Relaxed structures from a DFT study of Sc on Zn's site at the coherent twin boundary on (111) in ZnSe (F-43m)

They can include metastable forms and reference structures, such as a clean host or a free molecule. Learned potentials proposed many of the starting structures, and made any amorphous part.

A guest at one site (ScSe120Zn119, charge +1), relaxed in r2SCAN:
240
Lattice="12.0207 -6.9402 0 0 13.8803 0 0 0 32.7394" pbc="T T T"
Se 6.01 -3.47 2.436
Se 10.017 -3.47 2.437
Se 0 0 2.438
Se 4.007 0 2.437
Se 8.014 0 2.434
Se 2.003 3.47 2.437
Se 6.01 3.47 2.436
Se 10.017 3.47 2.437
Se 0 6.94 2.436
Se 4.007 6.94 2.434
Se 8.013 6.94 2.437
Se 2.003 10.41 2.437
Zn 8.013 -4.627 3.241
Zn 2.004 -1.157 3.241
Zn 6.011 -1.157 3.24
Zn 10.016 -1.156 3.24
Zn 0 2.314 3.241
Zn 4.007 2.314 3.241
Zn 8.013 2.312 3.24
Zn 2.004 5.784 3.24
Zn 6.009 5.784 3.24
Zn 10.017 5.783 3.241
Zn 0 9.253 3.241
Zn 4.007 9.252 3.24
Se 8.012 -4.626 5.704
Se 2.005 -1.158 5.705
Se 6.013 -1.156 5.702
Se 10.015 -1.155 5.702
Se 0 2.315 5.706
Se 4.009 2.314 5.704
Se 8.013 2.31 5.702
Se 2.006 5.785 5.702
Se 6.007 5.784 5.702
Se 10.016 5.782 5.705
Se 0 9.251 5.704
Se 4.007 9.25 5.702
Zn 10.014 -5.782 6.505
Zn 4.012 -2.317 6.503
Zn 8.014 -2.313 6.515
Zn 2.006 1.158 6.505
Zn 6.01 1.156 6.515
Zn 10.016 1.157 6.515
Zn 0 4.633 6.503
Zn 4.006 4.627 6.515
Zn 8.008 4.623 6.503
Zn 2.004 8.097 6.515
Zn 6.01 8.096 6.515
Zn 0 11.563 6.505
Se 10.011 -5.78 8.983
Se 4.022 -2.322 8.975
Se 8.014 -2.313 8.986
Se 2.01 1.16 8.983
Se 6.011 1.156 8.986
Se 10.017 1.156 8.986
Se 0 4.644 8.975
Se 4.006 4.627 8.986
Se 7.998 4.618 8.975
Se 2.004 8.097 8.986
Se 6.01 8.096 8.986
Se 0 11.559 8.983
Zn 2.019 -1.166 9.728
Zn 0 2.332 9.727
Zn 10.001 5.774 9.728
Zn 8.003 -4.621 9.798
Zn 6.015 -1.153 9.799
Zn 10.011 -1.155 9.799
Zn 4.017 2.319 9.798
Zn 8.015 2.307 9.799
Zn 2.009 5.785 9.799
Zn 6.005 5.787 9.799
Zn 0 9.241 9.798
Zn 4.006 9.247 9.799
Se 2.092 -1.208 12.229
Se 0 2.415 12.229
Se 9.929 5.732 12.229
Se 8.008 -4.624 12.261
Se 6.026 -1.164 12.26
Se 10.015 -1.14 12.26
Se 4.012 2.316 12.261
Se 8 2.303 12.26
Se 2.006 5.799 12.26
Se 5.995 5.777 12.26
Se 0 9.247 12.261
Se 4.02 9.243 12.26
Zn 6.006 -3.468 13.099
Zn 9.961 -3.422 13.108
Sc 0 0 13.088
Zn 4.077 0.024 13.108
Zn 8.014 0 13.098
Zn 10.003 3.397 13.108
Zn 2.059 3.518 13.108
Zn 6.014 3.472 13.099
Zn 0 6.935 13.099
Zn 4.007 6.94 13.098
Zn 7.944 6.964 13.108
Zn 2.018 10.337 13.108
Se 6.012 -3.471 15.545
Se 10.016 -3.463 15.549
Se 4.014 -0.003 15.549
Se 8.014 0 15.545
Se 2.005 3.478 15.549
Se 6.009 3.469 15.545
Se 10.011 3.465 15.549
Se 0 6.942 15.545
Se 4.007 6.94 15.545
Se 8.006 6.937 15.549
Se 2.01 10.405 15.549
Se 0 0 15.651
Zn 9.96 -5.75 16.414
Zn 4.016 -2.319 16.381
Zn 8.005 -2.307 16.381
Zn 10.016 1.146 16.381
Zn 2.061 1.19 16.415
Zn 6.02 1.16 16.381
Zn 0 4.637 16.381
Zn 4.015 4.633 16.381
Zn 8.005 4.621 16.381
Zn 2.005 8.086 16.381
Zn 6 8.1 16.381
Zn 0 11.5 16.415
Se 10.012 -5.781 18.84
Se 4.009 -2.315 18.821
Se 8.013 -2.313 18.822
Se 2.009 1.16 18.84
Se 6.012 1.157 18.822
Se 10.017 1.155 18.822
Se 0 4.629 18.821
Se 4.008 4.628 18.822
Se 8.012 4.625 18.821
Se 2.004 8.096 18.822
Se 6.009 8.097 18.822
Se 0 11.56 18.84
Zn 6.011 -1.155 19.65
Zn 10.016 -1.157 19.65
Zn 8.015 2.312 19.65
Zn 2.005 5.783 19.65
Zn 6.01 5.785 19.65
Zn 4.006 9.252 19.65
Zn 8.003 -4.621 19.657
Zn 2.011 -1.161 19.653
Zn 0 2.322 19.653
Zn 4.018 2.32 19.657
Zn 10.01 5.779 19.653
Zn 0 9.241 19.657
Se 8.012 -4.626 22.097
Se 2.004 -1.157 22.093
Se 6.01 -1.157 22.092
Se 10.017 -1.157 22.092
Se 0 2.314 22.094
Se 4.009 2.314 22.097
Se 8.014 2.313 22.092
Se 2.003 5.783 22.092
Se 6.01 5.784 22.092
Se 10.017 5.783 22.094
Se 0 9.251 22.097
Se 4.007 9.253 22.092
Zn 6.008 -3.469 22.922
Zn 10.016 -3.469 22.921
Zn 0 0 22.92
Zn 4.008 0 22.921
Zn 8.014 0 22.92
Zn 2.004 3.471 22.921
Zn 6.012 3.471 22.922
Zn 10.016 3.469 22.921
Zn 0 6.937 22.922
Zn 4.007 6.94 22.92
Zn 8.012 6.94 22.921
Zn 2.004 10.409 22.921
Se 6.009 -3.47 25.373
Se 10.017 -3.47 25.372
Se 0 0 25.371
Se 4.007 0 25.372
Se 8.014 0 25.371
Se 2.003 3.47 25.372
Se 6.011 3.47 25.373
Se 10.017 3.47 25.372
Se 0 6.939 25.373
Se 4.007 6.94 25.371
Se 8.014 6.94 25.372
Se 2.003 10.41 25.372
Zn 8.013 -4.627 26.192
Zn 2.003 -1.157 26.192
Zn 6.01 -1.156 26.192
Zn 10.017 -1.157 26.192
Zn 0 2.313 26.192
Zn 4.007 2.313 26.192
Zn 8.014 2.313 26.192
Zn 2.004 5.783 26.192
Zn 6.01 5.784 26.192
Zn 10.017 5.783 26.192
Zn 0 9.253 26.192
Zn 4.006 9.253 26.192
Se 8.014 -4.627 28.64
Se 2.003 -1.157 28.641
Se 6.01 -1.157 28.641
Se 10.017 -1.157 28.641
Se 0 2.313 28.641
Se 4.006 2.313 28.64
Se 8.014 2.313 28.641
Se 2.003 5.783 28.641
Se 6.01 5.783 28.641
Se 10.017 5.783 28.641
Se 0 9.254 28.64
Se 4.007 9.253 28.641
Zn 10.017 -5.784 29.454
Zn 4.007 -2.313 29.454
Zn 8.014 -2.314 29.454
Zn 2.003 1.157 29.454
Zn 6.01 1.157 29.454
Zn 10.017 1.157 29.454
Zn 0 4.627 29.454
Zn 4.007 4.626 29.454
Zn 8.014 4.627 29.454
Zn 2.003 8.097 29.454
Zn 6.01 8.097 29.454
Zn 0 11.567 29.454
Se 10.017 -5.784 31.909
Se 4.006 -2.313 31.908
Se 8.014 -2.314 31.908
Se 2.003 1.156 31.908
Se 6.01 1.157 31.908
Se 10.017 1.157 31.908
Se 0 4.627 31.908
Se 4.006 4.626 31.908
Se 8.014 4.627 31.908
Se 2.003 8.097 31.908
Se 6.01 8.097 31.908
Se 0 11.567 31.908
Zn 6.01 -3.47 32.717
Zn 10.017 -3.47 32.718
Zn 0 0 32.718
Zn 4.007 0 32.718
Zn 8.014 0 32.716
Zn 2.003 3.47 32.718
Zn 6.01 3.47 32.717
Zn 10.017 3.47 32.718
Zn 0 6.94 32.717
Zn 4.007 6.94 32.716
Zn 8.014 6.94 32.718
Zn 2.003 10.41 32.718

A guest at one site (ScSe120Zn119, charge +1), relaxed in r2SCAN:
240
Lattice="12.0207 -6.9402 0 0 13.8803 0 0 0 32.7394" pbc="T T T"
Zn 6.015 -3.473 0.001
Zn 10.003 -3.397 0.01
Zn 4.076 -0.024 0.01
Zn 8.014 0 -0.001
Zn 9.962 3.422 0.01
Zn 2.018 3.542 0.01
Zn 6.006 3.468 0.001
Zn 0 6.945 0
Zn 4.007 6.94 -0.001
Zn 7.945 6.916 0.01
Zn 2.059 10.362 0.009
Se 6.009 -3.469 2.447
Se 8.014 0 2.446
Se 6.012 3.471 2.447
Se 0 6.938 2.447
Se 4.007 6.94 2.446
Se 10.011 -3.465 2.45
Se 4.014 0.003 2.451
Se 2.01 3.475 2.451
Se 10.016 3.462 2.451
Se 8.007 6.943 2.451
Se 2.005 10.402 2.45
Se 0 0 2.553
Zn 8.005 -4.621 3.283
Zn 2.062 -1.19 3.316
Zn 6.02 -1.16 3.282
Zn 10.016 -1.146 3.282
Zn 4.016 2.319 3.283
Zn 8.006 2.307 3.282
Zn 0 2.381 3.316
Zn 2.005 5.794 3.282
Zn 6.001 5.78 3.282
Zn 9.959 5.75 3.316
Zn 0 9.243 3.283
Zn 4.015 9.247 3.282
Se 8.012 -4.625 5.722
Se 2.009 -1.16 5.741
Se 6.012 -1.157 5.723
Se 10.017 -1.155 5.723
Se 0 2.32 5.741
Se 4.009 2.315 5.722
Se 8.013 2.313 5.723
Se 2.004 5.785 5.723
Se 6.009 5.783 5.723
Se 10.012 5.78 5.741
Se 0 9.251 5.722
Se 4.008 9.253 5.723
Zn 10.01 -5.779 6.56
Zn 4.018 -2.32 6.564
Zn 8.015 -2.312 6.556
Zn 2.011 1.161 6.56
Zn 6.011 1.155 6.556
Zn 10.016 1.157 6.556
Zn 0 4.64 6.564
Zn 4.006 4.628 6.557
Zn 8.003 4.621 6.564
Zn 2.005 8.097 6.556
Zn 6.01 8.096 6.556
Zn 0 11.558 6.56
Se 10.017 -5.783 9.006
Se 4.009 -2.314 9.009
Se 8.015 -2.313 9.004
Se 2.004 1.157 9.006
Se 6.01 1.156 9.004
Se 10.017 1.157 9.004
Se 0 4.629 9.009
Se 4.006 4.627 9.004
Se 8.012 4.626 9.009
Se 2.004 8.098 9.004
Se 6.011 8.096 9.004
Se 0 11.567 9.006
Zn 8.013 -4.626 9.83
Zn 2.004 -1.157 9.83
Zn 6.012 -1.156 9.831
Zn 10.016 -1.155 9.831
Zn 0 2.315 9.83
Zn 4.008 2.314 9.83
Zn 8.013 2.312 9.831
Zn 2.005 5.785 9.831
Zn 6.008 5.784 9.831
Zn 10.016 5.783 9.83
Zn 0 9.252 9.83
Zn 4.008 9.252 9.831
Se 8.014 -4.627 12.274
Se 2.004 -1.157 12.274
Se 6.011 -1.156 12.275
Se 10.017 -1.156 12.275
Se 0 2.314 12.274
Se 4.007 2.314 12.274
Se 8.014 2.313 12.275
Se 2.004 5.784 12.275
Se 6.01 5.784 12.275
Se 10.017 5.784 12.274
Se 0 9.254 12.274
Se 4.007 9.253 12.275
Zn 6.01 -3.47 13.092
Zn 10.017 -3.47 13.092
Zn 0 0 13.092
Zn 4.007 0 13.092
Zn 8.014 0 13.094
Zn 2.004 3.47 13.092
Zn 6.01 3.47 13.092
Zn 10.017 3.47 13.092
Zn 0 6.94 13.092
Zn 4.007 6.94 13.094
Zn 8.014 6.94 13.092
Zn 2.004 10.41 13.092
Se 6.01 -3.47 15.542
Se 10.017 -3.47 15.542
Se 0 0 15.542
Se 4.007 0 15.542
Se 8.014 0 15.543
Se 2.004 3.47 15.542
Se 6.011 3.47 15.542
Se 10.018 3.47 15.542
Se 0 6.94 15.542
Se 4.007 6.94 15.543
Se 8.014 6.94 15.542
Se 2.004 10.41 15.542
Zn 10.017 -5.783 16.356
Zn 4.007 -2.313 16.356
Zn 8.014 -2.314 16.356
Zn 2.004 1.157 16.356
Zn 6.01 1.157 16.356
Zn 10.018 1.157 16.356
Zn 0 4.627 16.356
Zn 4.007 4.627 16.356
Zn 8.014 4.627 16.356
Zn 2.003 8.097 16.356
Zn 6.011 8.097 16.356
Zn 0 11.567 16.356
Se 10.017 -5.783 18.81
Se 4.007 -2.313 18.809
Se 8.014 -2.314 18.809
Se 2.004 1.157 18.81
Se 6.011 1.157 18.809
Se 10.018 1.157 18.809
Se 0 4.627 18.809
Se 4.007 4.627 18.809
Se 8.014 4.627 18.81
Se 2.004 8.097 18.809
Se 6.011 8.097 18.809
Se 0 11.567 18.81
Zn 8.014 -4.627 19.619
Zn 2.004 -1.157 19.619
Zn 6.011 -1.156 19.618
Zn 10.017 -1.157 19.618
Zn 0 2.313 19.619
Zn 4.007 2.313 19.619
Zn 8.014 2.313 19.618
Zn 2.004 5.783 19.618
Zn 6.01 5.784 19.618
Zn 10.018 5.783 19.619
Zn 0 9.253 19.619
Zn 4.007 9.253 19.618
Se 8.013 -4.626 22.077
Se 2.004 -1.157 22.077
Se 6.011 -1.156 22.076
Se 10.017 -1.157 22.076
Se 0 2.313 22.077
Se 4.008 2.314 22.077
Se 8.015 2.313 22.076
Se 2.005 5.783 22.076
Se 6.01 5.784 22.076
Se 10.018 5.783 22.077
Se 0 9.253 22.077
Se 4.007 9.253 22.076
Zn 6.009 -3.469 22.886
Zn 10.017 -3.47 22.887
Zn 0 0 22.887
Zn 4.008 0 22.887
Zn 8.014 0 22.889
Zn 2.004 3.47 22.887
Zn 6.012 3.471 22.886
Zn 10.017 3.47 22.887
Zn 0 6.938 22.886
Zn 4.007 6.94 22.889
Zn 8.013 6.94 22.887
Zn 2.004 10.41 22.887
Se 6.006 -3.468 25.353
Se 10.016 -3.469 25.355
Se 0 0 25.357
Se 4.009 0.001 25.355
Se 8.014 0 25.357
Se 2.005 3.471 25.355
Se 6.015 3.473 25.353
Se 10.018 3.468 25.355
Se 0 6.935 25.353
Se 4.007 6.94 25.357
Se 8.013 6.941 25.355
Se 2.004 10.408 25.355
Zn 8.009 -4.624 26.152
Zn 2.006 -1.158 26.152
Zn 6.012 -1.156 26.164
Zn 10.017 -1.156 26.164
Zn 0 2.316 26.152
Zn 4.013 2.316 26.151
Zn 8.014 2.312 26.163
Zn 2.005 5.784 26.163
Zn 6.01 5.784 26.164
Zn 10.015 5.782 26.152
Zn 0 9.247 26.151
Zn 4.007 9.253 26.164
Se 7.999 -4.618 28.617
Se 2.01 -1.16 28.624
Se 6.011 -1.156 28.628
Se 10.017 -1.157 28.628
Se 0 2.321 28.624
Se 4.022 2.322 28.617
Se 8.014 2.313 28.628
Se 2.004 5.784 28.628
Se 6.01 5.784 28.628
Se 10.011 5.78 28.624
Se 0 9.236 28.617
Se 4.007 9.253 28.628
Zn 10.002 -5.775 29.368
Zn 4.017 -2.319 29.438
Zn 8.015 -2.307 29.439
Zn 2.019 1.166 29.366
Zn 6.015 1.152 29.439
Zn 10.012 1.155 29.439
Zn 0 4.638 29.437
Zn 4.006 4.633 29.438
Zn 8.004 4.621 29.438
Zn 2.01 8.095 29.439
Zn 6.006 8.093 29.439
Zn 0 11.549 29.367
Se 9.93 -5.732 31.87
Se 4.013 -2.317 31.902
Se 8 -2.303 31.901
Se 10.016 1.14 31.901
Se 2.091 1.207 31.869
Se 6.026 1.163 31.901
Se 0 4.633 31.902
Se 4.02 4.637 31.901
Se 8.009 4.624 31.902
Se 2.006 8.08 31.901
Se 5.995 8.103 31.901
Se 0 11.465 31.869
Sc 0 0 32.731
